Relaxed structures: Ge/Si0.75Ge0.25 on Si0.03Ge0.97(001)

Each layer is strained to the substrate's lattice, and an alloy is one quasirandom cell.

Bulk Si0.75Ge0.25, strained in its (001) plane (8 Ge and 24 Si atoms), relaxed in r2SCAN+rVV10:
32
Lattice="7.9818 0 0 0 7.9818 0 0 0 10.7119" pbc="T T T"
Si 0.024 3.984 0.648
Si 3.967 3.988 0.643
Si 0.003 0.008 0.676
Si 3.987 0.004 0.671
Si 5.978 0.025 1.985
Si 1.999 3.994 1.989
Ge 5.983 3.964 1.976
Si 2.003 7.979 1.997
Si 2.024 1.995 3.303
Si 5.957 1.974 3.331
Si 1.999 5.987 3.326
Ge 5.982 6.008 3.354
Ge 0.004 1.987 4.638
Si 3.986 2.013 4.66
Si 0.032 5.993 4.667
Si 3.957 5.969 4.687
Ge 3.986 0.007 6.032
Ge 0.027 4.009 6.024
Si 3.965 3.984 6.004
Ge 0.005 7.962 6.055
Si 2 0.025 7.396
Si 2.024 3.966 7.373
Ge 5.957 3.995 7.39
Si 5.982 7.978 7.412
Si 2 1.994 8.713
Si 5.983 1.975 8.738
Ge 2.005 5.987 8.72
Si 5.98 6.008 8.747
Si 0.01 1.993 10.042
Si 3.982 1.988 10.047
Si 4.01 5.994 10.075
Si 7.965 5.99 10.069

A superlattice of the two layers (59 Ge and 37 Si atoms), relaxed in r2SCAN:
96
Lattice="7.9818 0 0 0 7.9818 0 0 0 33.0348" pbc="T T T"
Ge 3.98 0.002 0.679
Ge 0.006 4.011 0.692
Ge 3.986 3.988 0.67
Ge 0.011 7.96 0.701
Ge 2.001 0.001 2.117
Ge 1.999 3.989 2.108
Ge 5.982 3.995 2.096
Ge 5.981 7.977 2.097
Ge 1.996 1.996 3.527
Ge 5.985 1.995 3.513
Ge 1.999 5.984 3.525
Ge 5.982 5.986 3.52
Ge 3.993 1.996 4.939
Ge 7.98 1.996 4.937
Ge -0.001 5.985 4.937
Ge 3.992 5.985 4.943
Ge 3.992 0.001 6.357
Ge 7.981 0 6.354
Ge 3.992 3.99 6.357
Ge 7.98 3.991 6.355
Ge 1.995 0 7.772
Ge 5.987 0 7.773
Ge 1.995 3.99 7.772
Ge 5.987 3.991 7.773
Ge 1.995 1.995 9.19
Ge 5.986 1.996 9.189
Ge 1.995 5.986 9.189
Ge 5.986 5.986 9.189
Ge 3.992 1.996 10.606
Ge 7.981 1.996 10.605
Ge 3.992 5.986 10.606
Ge 7.98 5.986 10.605
Ge 3.993 0 12.021
Ge 7.98 0 12.02
Ge -0.001 3.991 12.022
Ge 3.991 3.991 12.025
Ge 5.987 0 13.442
Ge 1.994 3.992 13.44
Ge 5.988 3.991 13.443
Ge 1.994 7.981 13.43
Ge 1.994 1.99 14.844
Ge 5.987 1.995 14.861
Ge 1.992 5.993 14.851
Ge 5.989 5.987 14.86
Ge 0.009 1.991 16.277
Ge 3.981 1.992 16.272
Ge 0.004 5.992 16.284
Ge 3.987 5.99 16.27
Si 0.029 3.988 17.628
Si 3.961 3.993 17.617
Si 3.987 7.981 17.638
Si 0.003 0.005 17.658
Ge 5.981 3.971 18.941
Si 5.975 0.02 18.951
Si 2 3.995 18.964
Si 2.006 7.979 18.965
Si 2.026 1.994 20.272
Si 5.954 1.974 20.292
Si 2.001 5.989 20.297
Ge 5.98 6.009 20.327
Ge 0.002 1.986 21.602
Si 3.987 2.013 21.627
Si 0.033 5.994 21.637
Si 3.957 5.969 21.659
Ge 3.986 0.008 23.002
Ge 0.027 4.009 22.992
Si 3.965 3.984 22.973
Ge 0.004 7.962 23.024
Si 2.025 3.965 24.342
Si 2 0.026 24.366
Ge 5.956 3.995 24.359
Si 5.982 7.979 24.384
Si 2 1.995 25.682
Si 5.983 1.975 25.709
Ge 2.005 5.987 25.69
Si 5.979 6.008 25.718
Si 0.011 1.994 27.01
Si 3.981 1.988 27.017
Si 4.01 5.994 27.047
Si 7.965 5.99 27.039
Si 0.024 3.984 28.33
Si 3.967 3.987 28.326
Si 0.005 0.009 28.354
Si 3.987 0.005 28.355
Si 5.982 0.027 29.663
Si 1.999 3.994 29.671
Ge 5.983 3.963 29.661
Si 2 7.979 29.682
Si 2.022 1.996 30.987
Si 5.96 1.97 31.016
Si 1.995 5.986 31.011
Ge 5.987 6.013 31.034
Ge 0.006 1.99 32.333
Si 3.984 1.992 32.335
Si 0.03 5.99 32.356
Si 3.961 5.988 32.356
